Relaxed crystal structures

CdZn2S3 (C2221), relaxed in r2SCAN:
{"group": "C222_1", "cell": {"a": 16.559, "b": 5.571, "c": 5.548}, "sites": [["Cd", "4a", 0.5869, 0, 0], ["Zn", "4a", 0.9149, 0, 0], ["Zn", "4a", 0.2487, 0, 0], ["S", "4b", 0, 0.2234, 0.25], ["S", "8c", 0.1722, 0.7636, 0.268]]}
